Relaxed structures from a DFT study of Al on Si's site next to interstitial F in Si (Fd-3m)

They can include metastable forms, forms that only their symmetry keeps from distorting, and reference structures, such as a clean host or a free molecule. Many lattices were held, and may come from another functional. Learned potentials proposed many of the starting structures, and made any amorphous part.

A supercell with the defect (1 Al, 1 F and 63 Si atoms), relaxed in r2SCAN:
65
Lattice="10.8884 0 0 0 0 10.8885 0 -10.8885 0" pbc="T T T"
Si 0.674 -10.207 0.691
Si 3.388 -7.475 0.695
Si 8.849 -7.489 0.669
Si 0.67 -4.765 0.678
Si 6.109 -4.774 0.686
Si 8.845 -2.027 0.677
Si 6.173 -10.103 0.8
Si 3.308 -2.112 0.779
Si 10.2 -8.846 2.044
Si 2.034 -6.111 2.049
Si 7.485 -6.134 2.035
Si 10.208 -3.393 2.036
Si 4.76 -8.791 2.098
Si 4.754 -3.415 2.061
Si 2.007 -0.691 2.079
Si 7.492 -0.674 2.058
Si 3.397 -10.21 3.409
Si 8.849 -10.215 3.412
Si 0.681 -7.491 3.404
Si 6.12 -7.461 3.435
Si 3.401 -4.767 3.417
Si 8.855 -4.777 3.386
Si 0.666 -2.038 3.416
Si 6.125 -2.048 3.401
Si 7.5 -3.415 4.74
Si 10.231 -0.667 4.742
Si 7.48 -8.853 4.768
Si 2.043 -8.848 4.77
Si 4.751 -6.129 4.762
Si 10.213 -6.129 4.762
Si 2.045 -3.391 4.767
Si 4.77 -0.683 4.757
Si 0.678 -10.218 6.122
Si 6.122 -10.226 6.131
Si 3.416 -7.495 6.125
Si 8.852 -7.503 6.122
Si 0.698 -4.776 6.121
Si 6.149 -4.815 6.081
Si 8.922 -2.071 6.053
Si 3.412 -2.031 6.131
Si 4.763 -3.49 7.408
Si 7.607 -0.693 7.372
Si 10.209 -8.853 7.489
Si 4.757 -8.85 7.492
Si 7.49 -6.151 7.482
Si 2.053 -6.133 7.486
Si 10.232 -3.413 7.476
Si 2.031 -0.673 7.485
Si 6.426 -2.326 8.536
Si 3.261 -10.081 8.811
Si 0.635 -7.445 8.848
Si 8.871 -4.795 8.827
Si 0.686 -2.047 8.849
Si 8.85 -10.224 8.851
Si 6.121 -7.499 8.853
Si 3.406 -4.774 8.86
F 5.467 -1.222 9.376
Si 1.965 -8.771 10.217
Si 7.489 -8.848 10.213
Si 4.763 -6.137 10.211
Si 10.196 -6.113 10.219
Si 7.542 -3.466 10.221
Si 2.03 -3.414 10.217
Si 10.219 -0.682 10.206
Al 4.431 -0.35 10.533

A supercell with the defect (1 Al, 1 F and 63 Si atoms), relaxed in HSE06:
65
Lattice="10.8884 0 0 0 0 10.8885 0 -10.8885 0" pbc="T T T"
Si 0.674 -10.207 0.693
Si 3.388 -7.476 0.695
Si 8.849 -7.489 0.67
Si 0.67 -4.765 0.678
Si 6.109 -4.773 0.687
Si 8.846 -2.027 0.679
Si 6.175 -10.105 0.798
Si 3.305 -2.113 0.784
Si 10.201 -8.845 2.045
Si 2.035 -6.111 2.049
Si 7.486 -6.133 2.035
Si 10.209 -3.393 2.037
Si 4.761 -8.792 2.096
Si 4.754 -3.415 2.063
Si 2.005 -0.69 2.082
Si 7.495 -0.672 2.061
Si 3.398 -10.209 3.41
Si 8.85 -10.213 3.414
Si 0.681 -7.49 3.405
Si 6.121 -7.462 3.433
Si 3.401 -4.766 3.417
Si 8.855 -4.776 3.387
Si 0.665 -2.038 3.419
Si 6.126 -2.047 3.402
Si 7.501 -3.414 4.74
Si 10.231 -0.667 4.743
Si 7.481 -8.851 4.769
Si 2.043 -8.847 4.77
Si 4.751 -6.131 4.759
Si 10.213 -6.128 4.763
Si 2.045 -3.391 4.767
Si 4.77 -0.683 4.758
Si 0.678 -10.217 6.123
Si 6.123 -10.225 6.131
Si 3.415 -7.493 6.125
Si 8.852 -7.502 6.124
Si 0.698 -4.775 6.122
Si 6.151 -4.82 6.077
Si 8.921 -2.07 6.054
Si 3.412 -2.032 6.131
Si 4.765 -3.497 7.401
Si 7.608 -0.692 7.372
Si 10.21 -8.853 7.489
Si 4.758 -8.847 7.49
Si 7.491 -6.15 7.483
Si 2.053 -6.133 7.487
Si 10.233 -3.412 7.477
Si 2.032 -0.671 7.485
Si 6.427 -2.331 8.531
Si 3.261 -10.077 8.811
Si 0.635 -7.444 8.848
Si 8.871 -4.794 8.828
Si 0.687 -2.046 8.849
Si 8.851 -10.223 8.852
Si 6.122 -7.499 8.853
Si 3.406 -4.774 8.86
F 5.448 -1.241 9.358
Si 1.964 -8.769 10.216
Si 7.49 -8.846 10.213
Si 4.764 -6.137 10.212
Si 10.197 -6.113 10.219
Si 7.544 -3.466 10.221
Si 2.03 -3.414 10.217
Si 10.22 -0.682 10.206
Al 4.428 -0.35 10.535

A supercell with the defect (1 Al, 1 F and 63 Si atoms), relaxed in PBEsol:
65
Lattice="10.8884 0 0 0 0 10.8885 0 -10.8885 0" pbc="T T T"
Si 0.679 -10.212 0.7
Si 3.389 -7.478 0.702
Si 8.857 -7.491 0.669
Si 0.675 -4.767 0.677
Si 6.106 -4.785 0.7
Si 8.856 -2.022 0.692
Si 6.203 -10.132 0.78
Si 3.327 -2.126 0.774
Si 10.204 -8.849 2.049
Si 7.492 -6.144 2.037
Si 10.219 -3.398 2.039
Si 4.769 -8.818 2.076
Si 2.036 -6.112 2.055
Si 4.757 -3.425 2.075
Si 2.023 -0.698 2.073
Si 7.509 -0.678 2.077
Si 3.406 -10.217 3.407
Si 8.849 -10.203 3.428
Si 0.684 -7.494 3.409
Si 6.117 -7.475 3.423
Si 3.391 -4.762 3.429
Si 8.861 -4.78 3.386
Si 6.13 -2.053 3.407
Si 0.672 -2.035 3.416
Si 7.506 -3.42 4.743
Si 10.239 -0.661 4.741
Si 2.051 -8.854 4.768
Si 7.473 -8.848 4.78
Si 4.743 -6.144 4.75
Si 10.215 -6.131 4.767
Si 2.041 -3.382 4.782
Si 4.776 -0.688 4.762
Si 8.935 -2.076 6.048
Si 0.692 -10.225 6.126
Si 6.126 -10.232 6.141
Si 3.421 -7.505 6.128
Si 8.854 -7.501 6.129
Si 0.699 -4.78 6.129
Si 6.156 -4.841 6.063
Si 3.423 -2.034 6.144
Si 4.776 -3.52 7.394
Si 7.628 -0.693 7.37
Si 4.758 -8.857 7.502
Si 10.218 -8.855 7.486
Si 7.49 -6.151 7.49
Si 2.058 -6.139 7.487
Si 10.233 -3.413 7.483
Si 2.042 -0.673 7.499
Si 6.419 -2.319 8.524
Si 3.23 -10.043 8.828
Si 0.611 -7.419 8.847
Si 8.832 -4.755 8.836
Si 8.863 -10.222 8.852
Si 6.122 -7.502 8.858
Si 3.411 -4.78 8.86
Si 0.69 -2.049 8.853
F 5.328 -1.166 9.181
Si 7.502 -8.846 10.208
Si 1.932 -8.739 10.232
Si 4.763 -6.142 10.216
Si 10.171 -6.084 10.218
Si 2.036 -3.419 10.215
Si 10.226 -0.683 10.21
Si 7.502 -3.425 10.253
Al 4.43 -0.345 10.525

A supercell with the defect (1 Al, 1 F and 63 Si atoms), relaxed in RPBE:
65
Lattice="10.8884 0 0 0 0 10.8885 0 -10.8885 0" pbc="T T T"
Si 0.676 -10.21 0.695
Si 3.388 -7.476 0.7
Si 8.851 -7.494 0.668
Si 0.671 -4.765 0.678
Si 6.108 -4.781 0.693
Si 8.848 -2.024 0.684
Si 6.184 -10.111 0.799
Si 3.319 -2.126 0.774
Si 10.202 -8.848 2.046
Si 7.489 -6.142 2.035
Si 10.212 -3.394 2.037
Si 4.763 -8.798 2.095
Si 2.033 -6.111 2.052
Si 4.757 -3.422 2.069
Si 2.018 -0.696 2.072
Si 7.497 -0.676 2.069
Si 3.401 -10.214 3.407
Si 8.849 -10.209 3.419
Si 0.682 -7.492 3.406
Si 6.12 -7.464 3.434
Si 3.397 -4.766 3.423
Si 8.857 -4.78 3.384
Si 6.127 -2.051 3.405
Si 0.672 -2.038 3.413
Si 7.503 -3.42 4.74
Si 10.24 -0.664 4.737
Si 2.046 -8.852 4.768
Si 7.477 -8.851 4.775
Si 4.746 -6.135 4.761
Si 10.213 -6.131 4.765
Si 2.044 -3.388 4.772
Si 4.772 -0.686 4.76
Si 8.936 -2.078 6.042
Si 0.683 -10.219 6.124
Si 6.126 -10.231 6.136
Si 3.419 -7.503 6.128
Si 8.853 -7.502 6.127
Si 0.7 -4.779 6.124
Si 6.152 -4.825 6.076
Si 3.415 -2.032 6.136
Si 4.765 -3.503 7.403
Si 7.628 -0.697 7.361
Si 4.758 -8.857 7.498
Si 10.212 -8.854 7.489
Si 7.488 -6.152 7.488
Si 2.055 -6.139 7.486
Si 10.233 -3.415 7.479
Si 2.034 -0.673 7.491
Si 6.433 -2.328 8.522
Si 3.241 -10.06 8.819
Si 0.622 -7.432 8.847
Si 8.853 -4.777 8.831
Si 8.854 -10.225 8.85
Si 6.12 -7.502 8.856
Si 3.407 -4.779 8.859
Si 0.687 -2.048 8.85
F 5.423 -1.156 9.27
Si 7.492 -8.851 10.21
Si 1.947 -8.754 10.225
Si 4.762 -6.141 10.215
Si 10.184 -6.1 10.22
Si 2.031 -3.418 10.213
Si 7.523 -3.449 10.238
Si 10.221 -0.683 10.208
Al 4.415 -0.334 10.546
